Relaxed point defects in Ni5Ge2 (P63cm)

Each is one defect in a periodic cell, named by the atoms that it adds and removes. Nearby atoms may have rearranged, and its site needn't be the most stable one. Unless it was free, the lattice is the bulk crystal's, which may come from another functional.

One interstitial Ni atom (Ge36Ni91), relaxed in r2SCAN with the lattice free:
127
Lattice="-10.126 -5.8462 0 10.126 -5.8462 0 0 0 12.2819" pbc="T T T"
Ni 0.021 -11.663 0.003
Ni 3.386 -5.868 0.003
Ni -3.404 -5.834 0.003
Ge 1.181 -9.736 0.901
Ge -2.285 -7.782 0.874
Ge 4.475 -7.837 0.901
Ge -5.653 -5.793 0.901
Ge 1.138 -5.792 0.884
Ge 7.9 -5.812 0.874
Ge -2.214 -3.925 0.884
Ge 4.514 -3.925 0.874
Ge 1.079 -1.956 0.884
Ni -6.747 -7.795 1.739
Ni -0.006 -7.788 1.739
Ni 6.755 -7.783 1.739
Ni -3.375 -9.737 1.812
Ni 0.001 -3.891 1.792
Ni -0.914 -10.084 2.105
Ni 3.376 -9.737 2.141
Ni 2.452 -7.451 2.106
Ni -4.305 -7.433 2.105
Ni -8.267 -5.834 2.106
Ni -1.525 -5.844 2.121
Ni 5.221 -5.848 2.105
Ni -4.308 -4.233 2.106
Ni 2.455 -4.236 2.121
Ni -0.928 -1.593 2.121
Ni 1.24 -9.536 3.319
Ni -2.129 -8.013 3.272
Ni 4.618 -7.988 3.319
Ni -5.856 -5.841 3.319
Ni 0.867 -5.838 3.271
Ni 7.622 -5.831 3.272
Ni -2.118 -3.668 3.271
Ni 4.636 -3.675 3.272
Ni 1.253 -2.167 3.271
Ge -0.001 -11.683 3.627
Ge -3.376 -5.843 3.627
Ge 3.38 -5.839 3.627
Ge -3.375 -9.737 4.339
Ge -6.745 -7.795 4.281
Ge -0.008 -7.79 4.281
Ge 6.755 -7.781 4.281
Ge 0.001 -3.891 4.322
Ge 3.376 -9.737 4.548
Ni -1.05 -9.887 4.643
Ni -4.407 -7.65 4.643
Ni 2.327 -7.625 4.638
Ni -8.055 -5.856 4.638
Ni -1.294 -5.852 4.634
Ni 5.46 -5.829 4.643
Ni -4.396 -4.039 4.638
Ni 2.347 -4.032 4.634
Ni -1.05 -1.789 4.634
Ni 0.881 -5.799 5.844
Ni -2.092 -3.699 5.844
Ni 1.213 -2.175 5.844
Ni 1.176 -9.478 5.85
Ni -2.128 -8.006 5.865
Ni 4.7 -7.961 5.85
Ni -5.874 -5.926 5.85
Ni 7.628 -5.836 5.865
Ni 4.629 -3.677 5.865
Ni -0.006 -11.682 6.135
Ni -3.374 -5.848 6.135
Ni 3.383 -5.835 6.135
Ge -1.083 -9.757 7.03
Ge -4.503 -7.743 7.03
Ge 2.186 -7.685 7.008
Ge -7.932 -5.948 7.008
Ge -1.152 -5.869 7.008
Ge 5.589 -5.866 7.03
Ge -4.377 -3.887 7.008
Ge 2.291 -3.9 7.008
Ge -1.136 -1.903 7.008
Ni 3.376 -9.737 7.239
Ni 0.001 -3.891 7.793
Ni -3.375 -9.737 7.862
Ni -0.021 -7.79 7.936
Ni 6.761 -7.769 7.936
Ni 3.388 -1.96 7.936
Ni 1.035 -10.064 8.256
Ni 4.264 -7.546 8.256
Ni -2.465 -7.448 8.268
Ni -5.296 -5.755 8.256
Ni 1.502 -5.794 8.266
Ni 8.28 -5.823 8.268
Ni -2.398 -4.239 8.266
Ni 4.314 -4.248 8.268
Ni 0.899 -1.64 8.266
Ni -1.213 -9.52 9.417
Ni -4.643 -7.974 9.417
Ni 2.044 -7.895 9.431
Ni -7.679 -5.965 9.431
Ni -0.874 -5.865 9.41
Ni 5.859 -5.872 9.417
Ni -4.489 -3.659 9.431
Ni 2.148 -3.662 9.41
Ni -1.271 -2.146 9.41
Ge 3.376 -9.737 9.689
Ge 0.015 -11.663 9.781
Ge 3.389 -5.863 9.781
Ge -3.401 -5.839 9.781
Ge 0.001 -3.891 10.321
Ge -3.375 -9.737 10.367
Ge -0.037 -7.792 10.487
Ge 6.768 -7.754 10.487
Ge 3.398 -1.974 10.487
Ni 1.179 -9.91 10.784
Ni -2.391 -7.662 10.789
Ni 4.325 -7.749 10.784
Ni 8.057 -5.781 10.789
Ni -5.502 -5.707 10.784
Ni 1.288 -5.745 10.78
Ni -2.248 -4.079 10.78
Ni 4.462 -4.076 10.789
Ni 0.962 -1.849 10.78
Ni 3.376 -9.737 12.03
Ni -1.149 -9.474 11.988
Ni -4.715 -7.942 11.988
Ni 1.863 -7.817 11.979
Ni -7.656 -6.161 11.979
Ni -0.893 -5.929 11.995
Ni 5.867 -5.95 11.988
Ni 2.212 -3.646 11.995
Ni -4.331 -3.541 11.979
Ni -1.317 -2.098 11.995
